Relaxed surfaces of Zn3RaSe4 (P3121)

Miller indices refer to the conventional cell with roughly a = 6.7 Å, c = 16.3 Å. A slab's termination, or an adsorbate's site, needn't be the most stable one. Unless it was free, the lattice is the bulk crystal's, which may come from another functional.

A (01-12) slab (9 Ra, 36 Se and 27 Zn atoms), relaxed in r2SCAN+rVV10 with the first 26 atoms held:
72
Lattice="6.6726 0 0 0 19.9644 0 0 0 29.6693" pbc="T T F"
Se 5.199 3.677 12.285
Se 1.862 17.367 12.672
Zn 3.96 5.724 12.866
Zn 4.279 17.564 13.025
Se 5.273 19.813 13.005
Se 3.008 11.135 13.267
Zn 0.986 19.533 13.569
Se 1.803 4.843 13.778
Zn 5.062 9.907 13.84
Ra 1.528 8.169 13.852
Se 6.513 13.825 13.945
Se 4.895 7.458 14.35
Ra 3.616 2.212 14.835
Zn 1.451 12.195 14.835
Se 4.895 16.931 15.319
Se 6.513 10.564 15.724
Zn 5.062 14.482 15.829
Ra 1.528 16.22 15.818
Se 1.803 19.547 15.891
Zn 0.986 4.857 16.1
Se 3.008 13.255 16.402
Zn 4.279 6.825 16.645
Se 5.273 4.576 16.664
Zn 3.96 18.666 16.803
Se 1.862 7.022 16.997
Se 5.199 0.748 17.384
Se 5.338 14.078 7.872
Se 2.079 16.663 8.126
Se 6.271 7.795 8.399
Zn 0.734 14.798 8.682
Zn 4.012 15.66 8.957
Se 5.184 1.3 9.056
Ra 4.838 4.932 9.14
Se 2.958 10.312 9.184
Se 1.484 4.252 9.582
Zn 1.526 8.384 9.56
Zn 0.574 2.133 9.762
Zn 4.797 8.842 9.983
Ra 0.271 18.555 10.035
Se 1.662 13.633 10.66
Ra 4.943 12.739 10.923
Se 3.213 7.181 11
Zn 1.755 11.118 11.134
Se 5.117 16.151 11.203
Zn 4.383 1.468 11.328
Se 6.354 9.856 11.675
Se 1.899 1.238 11.806
Zn 0.954 3.699 11.896
Zn 0.612 15.277 12.136
Zn 0.612 9.113 17.533
Zn 0.954 0.726 17.773
Se 1.899 3.186 17.863
Se 6.354 14.533 17.994
Zn 4.383 2.957 18.341
Se 5.117 8.238 18.466
Zn 1.755 13.271 18.535
Ra 4.943 11.65 18.747
Se 3.213 17.209 18.67
Se 1.662 10.756 19.009
Ra 0.271 5.835 19.635
Zn 4.797 15.547 19.686
Zn 0.574 2.292 19.908
Se 1.484 0.173 20.087
Zn 1.526 16.005 20.11
Se 2.958 14.077 20.485
Ra 4.838 19.457 20.529
Se 5.184 3.125 20.613
Zn 4.012 8.729 20.712
Zn 0.734 9.591 20.987
Se 6.271 16.595 21.271
Se 2.079 7.726 21.543
Se 5.338 10.311 21.797

A (0001) slab (6 Ra, 24 Se and 18 Zn atoms), relaxed in r2SCAN+rVV10:
48
Lattice="6.6726 0 0 0 11.5573 0 0 0 32.2853" pbc="T T F"
Se 5.989 2.255 7.861
Se 6.449 9.641 8.084
Zn 5.374 0.123 8.499
Zn 5.363 3.655 9.591
Zn 1.404 9.833 9.706
Se 6.661 5.613 9.781
Se 3.271 11.347 9.831
Ra 1.665 2.67 10.531
Ra 4.789 8.301 10.61
Se 4.93 2.646 11.737
Se 1.568 8.407 11.658
Zn 3.941 0.415 12.15
Zn 0.512 6.152 12.079
Se 1.737 0.682 13.295
Se 1.794 4.519 13.414
Se 5.087 6.438 13.408
Se 5.15 10.26 13.405
Zn 4.211 4.168 13.524
Zn 0.904 9.944 13.458
Zn 0.933 2.563 14.666
Zn 4.265 8.329 14.713
Se 5.242 2.875 15.333
Se 1.891 8.656 15.292
Ra 3.595 0.006 16.123
Ra 0.259 5.773 16.163
Se 1.906 2.904 16.952
Se 5.227 8.679 16.993
Zn 4.269 3.216 17.619
Zn 0.929 9.006 17.572
Zn 0.874 1.61 18.761
Zn 4.241 7.392 18.827
Se 5.13 1.259 18.871
Se 1.814 7.076 18.88
Se 1.751 10.898 18.878
Se 5.073 5.096 18.991
Zn 0.604 5.364 20.135
Zn 3.848 11.184 20.206
Se 1.593 3.132 20.548
Se 4.904 8.929 20.627
Ra 1.453 9.035 21.675
Ra 5.002 3.108 21.754
Se 3.325 0.166 22.504
Se 6.607 5.989 22.454
Zn 4.74 7.503 22.579
Zn 2.027 2.124 22.694
Zn 2.037 5.656 23.787
Se 3.112 7.694 24.202
Se 2.652 3.524 24.424

A (10-10) slab (9 Ra, 36 Se and 27 Zn atoms), relaxed in r2SCAN+rVV10 with the first 32 atoms held:
72
Lattice="6.6726 0 0 0 16.2791 0 0 0 32.6864" pbc="T T F"
Se 6.344 10.896 12.508
Zn 0.943 5.426 12.767
Se 5.199 5.383 13.169
Se 1.803 16.236 13.739
Zn 3.96 14.99 13.973
Se 3.177 9.008 14.181
Ra 3.616 2.713 14.4
Zn 4.787 10.853 14.4
Se 3.177 12.697 14.618
Zn 3.96 6.716 14.827
Se 1.803 5.469 15.061
Se 5.199 0.043 15.63
Zn 0.943 0 16.033
Se 6.344 10.81 16.292
Zn 1.726 12.142 16.535
Zn 0.986 4.137 16.962
Se 4.895 7.271 17.042
Ra 1.528 8.14 17.047
Se 1.937 1.845 17.318
Se 5.273 3.582 17.26
Ra 4.864 13.566 17.532
Se 1.559 14.434 17.537
Zn 4.322 1.29 17.616
Zn 5.062 9.563 18.043
Se 3.008 10.896 18.287
Zn 4.279 5.426 18.546
Se 1.862 5.383 18.948
Se 5.139 16.236 19.517
Zn 0.624 14.99 19.751
Se 6.513 9.008 19.96
Ra 0.28 2.713 20.178
Zn 1.451 10.853 20.178
Se 5.085 0.082 7.858
Se 6.53 8.895 8.122
Ra 0.259 2.663 8.645
Se 6.391 12.661 8.768
Zn 0.077 15.026 8.788
Zn 1.056 10.656 9.045
Se 5.159 5.371 9.128
Zn 0.359 6.93 9.259
Se 1.851 0.039 9.882
Zn 4.338 0.017 10.151
Se 2.996 10.803 10.465
Zn 5.051 12.189 10.744
Zn 4.435 4.177 11.129
Ra 4.791 8.134 11.216
Se 1.546 7.28 11.327
Se 1.987 3.61 11.443
Se 5.307 1.854 11.531
Zn 1.028 1.324 11.841
Ra 1.547 13.552 11.769
Se 4.901 14.458 11.752
Zn 1.725 9.579 12.283
Se 6.561 12.698 20.427
Zn 0.521 6.679 20.529
Se 5.118 5.399 20.885
Se 1.881 16.239 21.536
Zn 4.363 16.099 21.873
Se 3.073 10.799 22.014
Zn 5.152 12.19 22.408
Se 1.562 7.264 22.726
Ra 4.782 8.034 22.902
Zn 0.891 1.508 23.12
Se 2.031 3.589 23.06
Zn 4.469 4.026 23.113
Zn 1.254 9.637 23.053
Se 5.233 1.709 23.198
Ra 1.543 13.482 23.394
Se 4.805 14.323 23.454
Zn 0.597 5.294 23.849
Se 6.253 10.809 24.155
Se 5.221 5.406 24.9

A (01-12) slab (15 Ra, 60 Se and 45 Zn atoms), relaxed in r2SCAN+rVV10 with the first 46 atoms held:
120
Lattice="6.6726 0 0 0 19.9644 0 0 0 39.0931" pbc="T T F"
Se 4.895 16.931 15.319
Se 6.513 10.564 15.724
Zn 5.062 14.482 15.829
Ra 1.528 16.22 15.818
Se 1.803 19.547 15.891
Zn 0.986 4.857 16.1
Se 3.008 13.255 16.402
Zn 4.279 6.825 16.645
Se 5.273 4.576 16.664
Zn 3.96 18.666 16.803
Se 1.862 7.022 16.997
Se 5.199 0.748 17.384
Zn 0.624 9.069 17.578
Zn 0.943 0.945 17.737
Se 1.937 3.194 17.717
Se 6.344 14.48 17.979
Zn 4.322 2.913 18.281
Se 5.139 8.188 18.49
Ra 4.864 11.515 18.564
Zn 1.726 13.252 18.552
Se 3.177 17.17 18.657
Se 1.559 10.803 19.062
Ra 0.28 5.558 19.547
Zn 4.787 15.54 19.547
Se 1.559 0.312 20.031
Se 3.177 13.909 20.436
Zn 1.726 17.827 20.541
Ra 4.864 19.565 20.53
Se 5.139 2.927 20.603
Zn 4.322 8.202 20.812
Se 6.344 16.6 21.114
Se 1.937 7.922 21.376
Zn 0.943 10.17 21.357
Zn 0.624 2.046 21.515
Se 5.199 10.368 21.709
Se 1.862 4.093 22.096
Zn 3.96 12.414 22.29
Zn 4.279 4.29 22.449
Se 5.273 6.539 22.429
Se 3.008 17.825 22.691
Zn 0.986 6.259 22.993
Se 1.803 11.533 23.202
Ra 1.528 14.86 23.276
Zn 5.062 16.597 23.264
Se 6.513 0.551 23.369
Se 4.895 14.149 23.774
Se 5.364 14.107 7.842
Se 2.087 16.691 8.141
Se 6.319 7.822 8.395
Zn 0.748 14.823 8.69
Zn 4.014 15.66 8.94
Se 5.197 1.351 9.058
Ra 4.861 4.957 9.137
Se 2.993 10.333 9.192
Se 1.505 4.294 9.631
Zn 1.561 8.4 9.583
Zn 0.576 2.179 9.829
Zn 4.836 8.856 9.973
Ra 0.238 18.584 10.03
Se 1.681 13.647 10.67
Ra 4.98 12.727 10.865
Se 3.262 7.217 11.017
Zn 1.802 11.143 11.15
Se 5.12 16.124 11.19
Zn 4.351 1.484 11.316
Se 6.41 9.859 11.673
Se 1.878 1.253 11.829
Zn 0.974 3.786 11.96
Zn 0.602 15.261 12.165
Se 5.2 3.706 12.261
Se 1.832 17.367 12.663
Zn 4.032 5.783 12.891
Zn 4.265 17.492 13.012
Se 5.224 19.782 12.967
Se 3.091 11.203 13.272
Zn 0.92 19.488 13.55
Se 1.891 4.88 13.846
Zn 5.102 9.906 13.809
Ra 1.621 8.229 13.867
Se 6.472 13.77 13.945
Se 4.977 7.466 14.389
Ra 3.646 2.202 14.827
Zn 1.463 12.191 14.825
Ra 3.646 8.913 24.266
Zn 1.463 18.889 24.268
Se 4.977 3.649 24.704
Se 6.472 17.31 25.148
Ra 1.621 2.886 25.226
Se 1.891 6.235 25.247
Zn 5.102 1.209 25.284
Zn 0.92 11.592 25.543
Se 3.091 19.876 25.821
Se 5.224 11.297 26.126
Zn 4.265 13.587 26.081
Zn 4.032 5.332 26.202
Se 1.832 13.713 26.43
Se 5.2 7.409 26.832
Zn 0.602 15.819 26.928
Zn 0.974 7.329 27.133
Se 1.878 9.862 27.265
Se 6.41 1.256 27.42
Zn 4.351 9.632 27.777
Se 5.12 14.955 27.904
Zn 1.802 19.937 27.943
Se 3.262 3.898 28.076
Ra 4.98 18.352 28.228
Se 1.681 17.432 28.423
Zn 4.836 2.259 29.12
Ra 0.238 12.496 29.063
Zn 0.576 8.936 29.264
Zn 1.561 2.716 29.511
Se 1.505 6.821 29.462
Se 2.993 0.782 29.901
Ra 4.861 6.158 29.956
Se 5.197 9.764 30.035
Zn 4.014 15.419 30.154
Zn 0.748 16.256 30.404
Se 6.319 3.293 30.698
Se 2.087 14.388 30.953
Se 5.364 16.972 31.251
